Crystal record: Fr5Cl2I3 (C2/m)

Fr5Cl2I3 was derived from Fr5Br2I3 (C2/m; itself a constructed crystal) by replacing Br by Cl.

Method
We optimised the atoms and lattice with plane-wave HSE06 in VASP, keeping the symmetry. For comparison we relaxed it with r2SCAN (VASP) and PBEsol (VASP).

Computing times, on virtual CPUs of a shared Intel Xeon server
Method | k-points | One run
HSE06 (VASP) | 3×3×3 | 13 min on 16 CPUs
PBEsol (VASP) | 5×5×5 | 3.2 min on 8 CPUs
r2SCAN (VASP) | 5×5×5 | 3.7 min on 16 CPUs
One run is the wall time to compute the 10-atom cell from scratch, at fixed geometry with those k-points, plus any analysis of its bands, orbitals and charges, which differs between methods. Semilocal runs correct the energies, forces and stresses of HSE06 (VASP) for a coarse k-mesh, and a single run's time leaves them out.

Spin-orbit coupling is left out of the properties listed below, though the crystal holds I. The formation energy's elemental references include the I2 molecule. The HSE06 k-mesh is coarse, which can put its gap about 0.05 eV off.

Structure
The crystal is monoclinic (C2/m). Its primitive cell in JSON:
{"lattice_angstrom": [[0.0, -5.3987, 0.0], [-8.9357, 2.6993, -0.0048], [-2.3357, 2.6993, -11.541]], "species": ["Cl", "Cl", "I", "I", "I", "Fr", "Fr", "Fr", "Fr", "Fr"], "fractional": [[0.598, 0.2881, 0.9079], [0.402, 0.7119, 0.0921], [0.0, 0.5, 0.5], [0.7897, 0.8758, 0.7036], [0.2103, 0.1242, 0.2964], [0.0, 0.0, 0.0], [0.8055, 0.4344, 0.1765], [0.1945, 0.5656, 0.8235], [0.5936, 0.8047, 0.3824], [0.4064, 0.1953, 0.6176]]}

Properties
Property | Method and value
Band gap (eV) | HSE06 gives 4.49, r2SCAN gives 4.02, PBEsol gives 3.48
Formation energy (eV/atom) | HSE06 gives −1.786, r2SCAN gives −1.943, PBEsol gives −1.720
Volume per atom (Å³) | HSE06 gives 55.67, r2SCAN gives 54.83, PBEsol gives 51.91
Harmonic-mean electron mass (m_e) | r2SCAN gives 0.341, PBEsol gives 0.315

In HSE06 the gap is direct; the valence edge is mainly I p; the conduction edge is mainly Fr s and I s. The machine-learned potential PET-MAD-S 1.6 has no result, as it relaxes the crystal to another structure.